Relaxed structures from a DFT study of an adatom of K on free-standing monolayer InSe

They can include metastable forms and reference structures, such as a clean host or a free molecule. Learned potentials proposed many of the starting structures, and made any amorphous part.

A slab (In72KSe72, charge -1), relaxed in HSE06:
145
Lattice="24.2335 0 0 -12.1167 20.9868 0 0 0 21" pbc="T T F"
Se 12.117 16.301 6.737
Se -10.078 19.831 6.737
Se 10.079 19.832 6.737
Se 4.048 2.349 6.786
Se 8.084 2.335 6.806
Se 12.117 2.332 6.809
Se 16.151 2.335 6.806
Se 20.187 2.349 6.786
Se 0 2.368 6.756
Se -2.021 5.843 6.799
Se 2.022 5.843 6.799
Se 6.061 5.835 6.806
Se 10.098 5.829 6.809
Se 14.136 5.829 6.81
Se 18.174 5.835 6.806
Se -4.036 9.329 6.807
Se 0 9.332 6.805
Se 4.037 9.329 6.806
Se 8.075 9.323 6.806
Se 12.117 9.321 6.806
Se 16.16 9.323 6.806
Se -6.047 12.816 6.799
Se -2.015 12.822 6.805
Se 2.016 12.822 6.805
Se 6.048 12.816 6.799
Se 10.087 12.809 6.787
Se 14.148 12.809 6.787
Se -8.046 16.304 6.756
Se -4.025 16.317 6.799
Se 0 16.32 6.806
Se 4.026 16.317 6.799
Se 8.046 16.304 6.756
Se -6.039 19.819 6.786
Se -2.013 19.819 6.805
Se 2.014 19.819 6.806
Se 6.04 19.819 6.786
In 0.001 0.015 7.941
In -10.083 17.481 7.941
In 10.084 17.481 7.941
In 4.053 0.008 8.007
In 20.181 0.008 8.007
In -2.022 3.509 8.034
In 2.023 3.509 8.034
In -8.069 13.983 8.035
In 8.07 13.983 8.034
In 12.117 13.975 8.007
In -6.047 17.485 8.034
In 6.048 17.485 8.034
In 8.089 0.003 8.054
In 12.117 0.002 8.063
In 16.146 0.003 8.055
In 6.067 3.505 8.054
In 10.101 3.5 8.063
In 14.133 3.499 8.063
In 18.168 3.505 8.055
In -4.041 7 8.06
In 0 7.003 8.055
In 4.042 7 8.059
In 8.08 6.994 8.063
In 12.117 6.991 8.063
In 16.154 6.994 8.063
In -6.055 10.489 8.06
In -2.018 10.494 8.062
In 2.019 10.494 8.062
In 6.056 10.489 8.06
In 10.095 10.482 8.055
In 14.139 10.482 8.055
In -4.032 13.987 8.055
In 0 13.989 8.062
In 4.033 13.987 8.055
In -2.014 17.489 8.06
In 2.015 17.489 8.06
In 0.001 0.043 10.739
In -10.061 17.467 10.739
In 10.06 17.467 10.738
In 4.104 0.037 10.815
In 20.13 0.037 10.815
In -2.025 3.508 10.841
In 2.026 3.508 10.841
In 12.117 13.916 10.815
In -8.071 13.98 10.841
In 8.072 13.98 10.841
In -6.046 17.489 10.841
In 6.047 17.489 10.841
In 8.096 0.005 10.86
In 12.117 0.002 10.867
In 16.138 0.005 10.86
In 6.072 3.51 10.86
In 10.102 3.5 10.868
In 14.132 3.5 10.868
In 18.162 3.51 10.86
In -4.041 6.999 10.864
In 0 7 10.859
In 4.041 6.999 10.864
In 8.08 6.994 10.867
In 12.117 6.99 10.868
In 16.154 6.994 10.867
In -6.056 10.489 10.864
In -2.018 10.494 10.866
In 2.019 10.494 10.866
In 6.057 10.489 10.864
In 10.093 10.475 10.86
In 14.141 10.475 10.861
In -4.034 13.988 10.859
In 0 13.99 10.866
In 4.035 13.988 10.859
In -2.015 17.489 10.864
In 2.016 17.489 10.864
Se 12.117 16.327 12.002
Se -10.1 19.818 12.002
Se 10.101 19.819 12.002
Se 0.001 2.314 12.082
Se 4.039 2.335 12.104
Se 8.079 2.332 12.119
Se 12.117 2.331 12.125
Se 16.155 2.332 12.119
Se 20.195 2.335 12.105
Se -2.018 5.825 12.112
Se 2.018 5.825 12.112
Se 6.058 5.832 12.123
Se 10.098 5.829 12.125
Se 14.137 5.829 12.125
Se 18.176 5.832 12.123
Se -4.037 9.328 12.122
Se 0 9.326 12.121
Se 4.038 9.328 12.122
Se 8.075 9.326 12.123
Se 12.117 9.326 12.119
Se 16.159 9.326 12.123
Se -6.061 12.828 12.112
Se -2.02 12.825 12.121
Se 2.021 12.825 12.121
Se 6.062 12.828 12.112
Se 10.094 12.823 12.105
Se 14.14 12.823 12.105
Se -8.093 16.332 12.082
Se -4.043 16.324 12.112
Se 0 16.321 12.122
Se 4.044 16.324 12.112
Se 8.094 16.332 12.082
Se -6.054 19.819 12.104
Se -2.017 19.818 12.123
Se 2.018 19.818 12.123
Se 6.056 19.819 12.104
K 12.116 18.655 14.263

A slab (In72KSe72, charge -1), relaxed in HSE06:
145
Lattice="24.2335 0 0 -12.1167 20.9868 0 0 0 21" pbc="T T F"
Se 9.988 12.777 6.545
Se 14.247 12.771 6.597
Se 0.004 2.342 6.739
Se 12.097 2.316 6.75
Se 16.15 2.32 6.744
Se 20.21 2.323 6.735
Se 10.083 5.814 6.731
Se 14.135 5.813 6.713
Se 18.2 5.81 6.718
Se -4.01 9.322 6.747
Se 8.065 9.313 6.731
Se 12.118 9.321 6.704
Se 16.202 9.288 6.704
Se 4.029 2.324 6.771
Se 8.055 2.311 6.777
Se -2.002 5.825 6.758
Se 2.027 5.831 6.769
Se 6.055 5.824 6.757
Se 0.014 9.338 6.764
Se 4.04 9.336 6.754
Se -6.045 12.825 6.779
Se -2.013 12.835 6.778
Se 2.024 12.842 6.779
Se 6.049 12.847 6.761
Se -4.084 16.326 6.818
Se -0.022 16.329 6.791
Se 4.04 16.336 6.786
Se -6.089 19.795 6.804
Se -2.049 19.81 6.785
Se 1.999 19.817 6.771
Se 6.041 19.812 6.755
Se 12.092 16.241 6.866
Se -8.166 16.318 6.89
Se 8.14 16.373 6.898
Se 10.098 19.719 6.908
Se -10.097 19.761 6.858
In 10.097 10.545 7.931
In 14.168 10.502 7.917
In 12.099 13.737 7.941
In 0.009 0.009 8.005
In -2.01 3.487 8.004
In 2.016 3.492 8.02
In 6.04 3.497 8.021
In 10.08 3.495 8.002
In 14.123 3.495 7.984
In 18.183 3.486 7.978
In -4.033 6.99 7.992
In 0.01 7.003 8.012
In 4.049 7.007 8.011
In 8.079 7.002 7.998
In 12.113 7 7.958
In 16.167 6.973 7.962
In -6.048 10.481 7.991
In -2.01 10.498 8.017
In 2.033 10.505 8.019
In 6.072 10.507 7.995
In 16.118 13.946 8.046
In -4.046 13.982 8.044
In 0.002 13.994 8.037
In 4.051 14.001 8.036
In 8.128 13.963 7.99
In -2.054 17.482 8.049
In 2.01 17.488 8.032
In -4.077 20.966 8.042
In -0.025 20.98 8.02
In 4.03 20.98 8.009
In 8.063 20.978 8
In -6.131 17.467 8.083
In 6.062 17.498 8.053
In -8.097 20.983 8.066
In 10.204 17.39 8.266
In 14.031 17.444 8.268
In 14.179 10.456 10.717
In 10.175 10.641 10.736
In 12.433 14.123 10.725
In 0.058 0.037 10.777
In 12.085 -0.001 10.818
In 16.127 0.008 10.809
In 20.092 0.109 10.781
In -2.019 3.509 10.808
In 2.033 3.523 10.826
In 6.062 3.537 10.819
In 10.081 3.506 10.8
In 14.113 3.505 10.781
In 18.153 3.528 10.776
In -4.032 6.992 10.791
In 0.016 7.016 10.809
In 4.065 7.029 10.81
In 12.11 7.006 10.754
In 16.163 6.975 10.757
In 8.11 7.054 10.795
In -6.037 10.457 10.791
In -2.002 10.5 10.817
In 2.05 10.512 10.818
In 6.103 10.528 10.793
In -4.031 13.982 10.841
In 0.018 13.995 10.836
In 4.082 14.011 10.834
In 8.186 14.022 10.797
In -2.066 17.481 10.847
In 2 17.491 10.831
In 6.044 17.517 10.844
In -4.083 20.971 10.841
In 4.008 0.035 10.861
In 16.171 13.896 10.863
In -6.18 17.463 10.88
In 13.706 16.733 11.005
In 10.192 17.505 11.114
Se 16.139 2.354 12.037
Se 10.107 5.842 12.041
Se 14.128 5.837 12.018
Se 18.175 5.836 12.043
Se 12.129 9.338 11.973
Se 16.182 9.271 12.019
Se 8.155 9.402 12.009
Se 6.128 12.853 12.046
Se 10.283 12.964 11.985
Se -10.098 19.802 11.972
Se 10.017 20.023 12.015
Se 8.07 2.34 12.066
Se 12.104 2.341 12.054
Se 0.001 2.371 12.082
Se 4.054 2.396 12.097
Se 20.16 2.41 12.071
Se -2.008 5.845 12.053
Se 2.04 5.865 12.064
Se 6.093 5.88 12.059
Se -4.011 9.308 12.057
Se 0.026 9.342 12.068
Se 4.079 9.359 12.061
Se 14.22 12.649 12.106
Se -6.001 12.755 12.087
Se -1.994 12.821 12.087
Se 2.052 12.838 12.079
Se -8.13 16.21 12.14
Se -4.085 16.316 12.093
Se -0.021 16.328 12.087
Se 4.019 16.342 12.093
Se 8.016 16.326 12.109
Se -6.093 19.82 12.112
Se -2.041 19.824 12.088
Se 1.995 19.833 12.072
Se 6.027 19.864 12.089
Se 11.92 16.941 12.937
K 12.168 19.752 14.455

A slab (In72KSe72, charge +1), relaxed in rev-vdW-DF2:
145
Lattice="24.2958 0 0 -12.1479 21.0408 0 0 0 21" pbc="T T F"
Se 20.247 2.36 6.631
Se 8.099 16.35 6.619
Se 4.03 16.353 6.631
Se 12.168 16.354 6.632
Se 6.061 19.879 6.615
Se 10.136 19.879 6.615
Se 0.005 2.344 6.656
Se 4.053 2.339 6.664
Se 8.099 2.338 6.666
Se 12.146 2.339 6.664
Se 16.192 2.345 6.656
Se 2.027 5.846 6.662
Se 6.075 5.844 6.666
Se 10.123 5.845 6.666
Se 14.171 5.846 6.664
Se -2.023 5.851 6.656
Se 18.22 5.851 6.657
Se 4.049 9.349 6.664
Se 8.099 9.349 6.665
Se 12.149 9.35 6.664
Se -4.049 9.354 6.658
Se 0 9.352 6.661
Se 16.197 9.352 6.661
Se -6.073 12.858 6.659
Se -2.026 12.857 6.659
Se 2.02 12.854 6.658
Se 6.071 12.851 6.657
Se 10.127 12.851 6.657
Se 14.177 12.854 6.66
Se -8.092 16.363 6.658
Se -4.049 16.365 6.661
Se -0.006 16.363 6.658
Se -10.115 19.872 6.657
Se -6.072 19.872 6.664
Se -2.026 19.872 6.663
Se 2.016 19.872 6.657
In 0.006 0.003 7.922
In 16.191 0.004 7.921
In 20.246 0.01 7.866
In -2.022 3.516 7.935
In 2.033 3.512 7.95
In 18.22 3.516 7.935
In -4.049 7.019 7.946
In 0.002 7.017 7.95
In -6.073 10.521 7.949
In -2.025 10.521 7.949
In -8.094 14.025 7.948
In -4.049 14.026 7.95
In -0.005 14.024 7.947
In 4.043 14.021 7.937
In 8.099 14.018 7.922
In 12.154 14.021 7.938
In -10.114 17.531 7.937
In 2.016 17.531 7.936
In 6.065 17.53 7.867
In 10.133 17.53 7.866
In 4.058 0.004 7.951
In 8.099 0.002 7.954
In 12.139 0.004 7.951
In 6.077 3.509 7.956
In 10.121 3.509 7.956
In 14.165 3.512 7.951
In 4.051 7.012 7.954
In 8.099 7.01 7.956
In 12.146 7.013 7.955
In 16.195 7.017 7.951
In 2.023 10.517 7.951
In 6.073 10.511 7.952
In 10.125 10.511 7.952
In 14.174 10.517 7.952
In -6.07 17.534 7.951
In -2.028 17.534 7.951
In 0.054 0.031 10.731
In 16.143 0.031 10.73
In 20.246 0.036 10.666
In -2.017 3.519 10.743
In 18.215 3.518 10.743
In 4.043 14.015 10.745
In 8.099 13.963 10.732
In 12.154 14.016 10.746
In -10.11 17.533 10.746
In 2.011 17.534 10.744
In 6.041 17.516 10.666
In 10.156 17.516 10.666
In 4.065 0.006 10.759
In 8.099 0.002 10.763
In 12.132 0.006 10.76
In 2.038 3.518 10.758
In 6.078 3.509 10.764
In 10.12 3.509 10.764
In 14.16 3.517 10.76
In -4.049 7.018 10.753
In 0.002 7.016 10.758
In 4.051 7.012 10.763
In 8.099 7.009 10.764
In 12.146 7.012 10.763
In 16.196 7.017 10.759
In -6.073 10.521 10.757
In -2.025 10.521 10.757
In 2.023 10.517 10.759
In 6.072 10.504 10.76
In 10.126 10.504 10.761
In 14.175 10.517 10.76
In -8.094 14.025 10.756
In -4.049 14.026 10.758
In -0.004 14.025 10.755
In -6.07 17.534 10.759
In -2.028 17.534 10.759
Se -0.001 2.341 12.044
Se 16.199 2.34 12.045
Se 20.247 2.323 12.023
Se -2.026 5.841 12.046
Se 18.224 5.841 12.046
Se -4.049 9.35 12.049
Se -6.074 12.858 12.05
Se -2.024 12.858 12.05
Se 2.027 12.861 12.047
Se 6.071 12.858 12.047
Se 10.126 12.858 12.047
Se 14.171 12.862 12.047
Se -8.102 16.365 12.048
Se 0.004 16.365 12.047
Se 4.062 16.372 12.025
Se 8.098 16.374 11.968
Se 12.134 16.373 12.026
Se -10.122 19.869 12.045
Se 2.024 19.869 12.045
Se 6.082 19.867 11.97
Se 10.114 19.867 11.969
Se 4.05 2.338 12.055
Se 8.099 2.337 12.056
Se 12.148 2.338 12.055
Se 2.023 5.846 12.055
Se 6.073 5.845 12.056
Se 10.124 5.845 12.057
Se 14.174 5.846 12.054
Se -0.001 9.352 12.051
Se 4.047 9.351 12.055
Se 8.099 9.351 12.055
Se 12.151 9.351 12.056
Se 16.199 9.352 12.052
Se -4.049 16.364 12.051
Se -6.073 19.87 12.055
Se -2.025 19.87 12.055
K 8.101 18.677 14.385

A slab (In72KSe72, net moment 1 μB), relaxed in rev-vdW-DF2:
145
Lattice="24.2958 0 0 -12.1479 21.0408 0 0 0 21" pbc="T T F"
Se 8.102 2.34 6.731
Se 12.148 2.339 6.733
Se 16.194 2.34 6.732
Se 0 2.369 6.688
Se 4.055 2.351 6.714
Se 20.241 2.351 6.715
Se 6.076 5.848 6.73
Se 10.124 5.844 6.733
Se 14.173 5.844 6.734
Se 18.221 5.848 6.731
Se -2.026 5.855 6.725
Se 2.027 5.855 6.725
Se 8.096 9.348 6.73
Se 12.148 9.346 6.731
Se 16.2 9.348 6.731
Se -4.048 9.352 6.731
Se 0 9.354 6.729
Se 4.048 9.352 6.73
Se 10.115 12.846 6.717
Se 14.181 12.845 6.716
Se -6.065 12.851 6.724
Se -2.021 12.856 6.728
Se 2.022 12.856 6.728
Se 6.066 12.851 6.724
Se -8.073 16.35 6.688
Se 12.148 16.347 6.669
Se -4.04 16.361 6.724
Se 0 16.363 6.73
Se 4.04 16.361 6.725
Se 8.073 16.35 6.689
Se -10.107 19.88 6.671
Se -6.059 19.871 6.714
Se -2.02 19.871 6.73
Se 2.021 19.871 6.73
Se 6.059 19.871 6.715
Se 10.107 19.88 6.672
In 0 0.013 7.915
In -10.113 17.527 7.916
In 10.113 17.527 7.917
In 4.061 0.007 7.974
In 8.108 0.003 8.015
In 12.148 0.002 8.022
In 16.188 0.003 8.016
In 20.235 0.006 7.975
In -2.027 3.516 7.999
In 2.027 3.516 7.999
In 6.081 3.513 8.016
In 10.126 3.509 8.023
In 14.17 3.509 8.024
In 18.215 3.513 8.017
In -4.051 7.017 8.02
In 0 7.019 8.016
In 4.052 7.017 8.019
In 8.1 7.012 8.022
In 12.148 7.009 8.024
In 16.196 7.012 8.023
In -6.071 10.516 8.02
In -2.023 10.52 8.02
In 2.024 10.521 8.02
In 6.072 10.516 8.02
In 10.122 10.51 8.017
In 14.174 10.51 8.017
In -8.091 14.02 7.999
In -4.043 14.023 8.015
In 0 14.026 8.02
In 4.044 14.023 8.015
In 8.091 14.02 7.999
In 12.148 14.015 7.973
In -6.064 17.531 7.998
In -2.02 17.534 8.019
In 2.02 17.534 8.019
In 6.064 17.531 7.999
In 0 0.042 10.718
In -10.089 17.512 10.718
In 10.089 17.512 10.719
In 4.113 0.035 10.786
In 8.116 0.005 10.826
In 12.148 0.003 10.832
In 16.18 0.005 10.827
In 20.184 0.035 10.787
In -2.03 3.517 10.811
In 2.03 3.517 10.81
In 6.086 3.519 10.827
In 10.127 3.509 10.833
In 14.169 3.509 10.834
In 18.21 3.519 10.828
In -4.051 7.017 10.83
In 0 7.018 10.825
In 4.052 7.017 10.829
In 8.101 7.012 10.832
In 12.148 7.009 10.834
In 16.196 7.012 10.833
In -6.072 10.517 10.83
In -2.024 10.521 10.83
In 2.024 10.521 10.83
In 6.072 10.517 10.829
In 10.12 10.503 10.828
In 14.176 10.503 10.828
In -8.092 14.015 10.81
In -4.045 14.024 10.824
In 0 14.026 10.829
In 4.045 14.024 10.825
In 8.092 14.016 10.81
In 12.149 13.956 10.785
In -6.061 17.534 10.809
In -2.02 17.534 10.829
In 2.02 17.534 10.829
In 6.061 17.534 10.81
Se 12.148 16.367 12.017
Se -10.125 19.87 12.014
Se 10.126 19.87 12.015
Se 0 2.321 12.091
Se 4.048 2.34 12.11
Se 8.099 2.338 12.121
Se 12.148 2.338 12.126
Se 16.197 2.338 12.122
Se 20.248 2.34 12.111
Se -2.023 5.84 12.115
Se 2.024 5.84 12.114
Se 6.073 5.847 12.124
Se 10.123 5.845 12.126
Se 14.173 5.845 12.127
Se 18.223 5.847 12.125
Se -4.048 9.352 12.123
Se 0 9.35 12.121
Se 4.048 9.352 12.122
Se 8.096 9.351 12.125
Se 12.148 9.35 12.123
Se 16.2 9.351 12.125
Se -6.076 12.862 12.115
Se -2.025 12.859 12.121
Se 2.026 12.858 12.121
Se 6.077 12.861 12.115
Se 10.122 12.858 12.109
Se 14.175 12.858 12.109
Se -8.113 16.373 12.087
Se -4.054 16.365 12.114
Se 0 16.363 12.122
Se 4.054 16.365 12.114
Se 8.113 16.373 12.088
Se -6.071 19.87 12.11
Se -2.023 19.87 12.124
Se 2.023 19.87 12.124
Se 6.071 19.87 12.111
K 12.149 18.675 14.331

A slab (In72KSe72, charge -1), relaxed in rev-vdW-DF2:
145
Lattice="24.2958 0 0 -12.1479 21.0408 0 0 0 21" pbc="T T F"
Se -0.006 2.376 6.741
Se -8.071 16.347 6.743
Se 8.058 16.346 6.741
Se 12.142 16.343 6.719
Se -10.11 19.883 6.72
Se 10.097 19.885 6.72
Se 8.097 2.342 6.793
Se 12.141 2.34 6.797
Se 16.186 2.342 6.793
Se 4.051 2.358 6.771
Se 20.232 2.359 6.771
Se 10.117 5.846 6.797
Se 14.166 5.846 6.797
Se -2.033 5.859 6.786
Se 2.02 5.859 6.786
Se 6.069 5.851 6.792
Se 18.214 5.852 6.793
Se 8.088 9.348 6.793
Se 12.141 9.346 6.795
Se 16.195 9.348 6.793
Se -4.053 9.354 6.794
Se -0.006 9.357 6.792
Se 4.041 9.354 6.793
Se 10.106 12.843 6.775
Se 14.178 12.842 6.774
Se -6.069 12.85 6.787
Se -2.027 12.857 6.791
Se 2.014 12.857 6.791
Se 6.057 12.851 6.787
Se -4.043 16.361 6.786
Se -0.007 16.364 6.793
Se 4.029 16.362 6.786
Se -6.059 19.87 6.771
Se -2.025 19.872 6.792
Se 2.012 19.872 6.792
Se 6.046 19.871 6.77
In -0.007 0.017 7.96
In 4.058 0.009 8.022
In 20.224 0.01 8.022
In 12.142 14.012 8.023
In -10.116 17.526 7.958
In 10.102 17.528 7.956
In 8.104 0.005 8.077
In 12.141 0.004 8.085
In 16.179 0.005 8.077
In -2.034 3.519 8.057
In 2.021 3.519 8.057
In 6.075 3.516 8.078
In 10.12 3.51 8.087
In 14.162 3.51 8.087
In 18.207 3.516 8.078
In -0.006 7.022 8.078
In 4.045 7.019 8.082
In 8.093 7.013 8.086
In 12.141 7.01 8.088
In 16.189 7.013 8.086
In 20.238 7.019 8.083
In -2.029 10.522 8.084
In 2.017 10.523 8.084
In 6.064 10.517 8.083
In 10.114 10.509 8.079
In 14.169 10.508 8.079
In 18.219 10.516 8.083
In -8.095 14.019 8.058
In -4.048 14.025 8.078
In -0.006 14.027 8.084
In 4.036 14.025 8.078
In 8.083 14.021 8.059
In -6.068 17.533 8.058
In -2.025 17.536 8.082
In 2.012 17.536 8.082
In 6.055 17.533 8.057
In -0.007 0.045 10.765
In 4.115 0.041 10.836
In 20.166 0.044 10.836
In 12.141 13.943 10.836
In -10.093 17.511 10.763
In 10.077 17.513 10.761
In 8.111 0.006 10.89
In 12.141 0.004 10.897
In 16.171 0.006 10.89
In 2.024 3.517 10.87
In 6.08 3.521 10.89
In 10.121 3.51 10.898
In 14.161 3.51 10.898
In 18.202 3.521 10.89
In 22.259 3.518 10.871
In -0.006 7.019 10.889
In 4.044 7.018 10.893
In 8.093 7.013 10.898
In 12.141 7.008 10.899
In 16.189 7.013 10.898
In 20.239 7.018 10.894
In -2.029 10.522 10.895
In 2.017 10.522 10.895
In 6.065 10.518 10.894
In 10.111 10.502 10.892
In 14.171 10.501 10.891
In 18.219 10.518 10.894
In -4.051 14.026 10.889
In -0.007 14.027 10.895
In 4.038 14.026 10.889
In 8.085 14.019 10.872
In 16.198 14.018 10.872
In -6.068 17.535 10.871
In -2.027 17.535 10.894
In 2.013 17.535 10.894
In 6.054 17.536 10.871
Se -0.006 2.318 12.147
Se -8.123 16.376 12.145
Se 8.108 16.377 12.146
Se 12.14 16.36 12.053
Se -10.127 19.873 12.054
Se 10.112 19.874 12.053
Se 4.042 2.341 12.169
Se 8.092 2.339 12.185
Se 12.141 2.339 12.191
Se 16.19 2.34 12.184
Se 20.24 2.342 12.169
Se -2.029 5.84 12.177
Se 2.017 5.84 12.177
Se 6.066 5.849 12.189
Se 10.115 5.846 12.191
Se 14.167 5.846 12.191
Se 18.217 5.849 12.189
Se -4.053 9.353 12.187
Se -0.006 9.351 12.185
Se 4.041 9.353 12.187
Se 8.088 9.351 12.189
Se 12.141 9.351 12.186
Se 16.195 9.351 12.189
Se -6.083 12.863 12.178
Se -2.032 12.86 12.186
Se 2.019 12.86 12.186
Se 6.07 12.863 12.178
Se 10.114 12.858 12.169
Se 14.169 12.858 12.168
Se -4.061 16.367 12.177
Se -0.007 16.364 12.187
Se 4.047 16.367 12.177
Se -6.077 19.871 12.17
Se -2.029 19.871 12.189
Se 2.015 19.871 12.189
Se 6.064 19.872 12.169
K 12.139 18.695 14.281
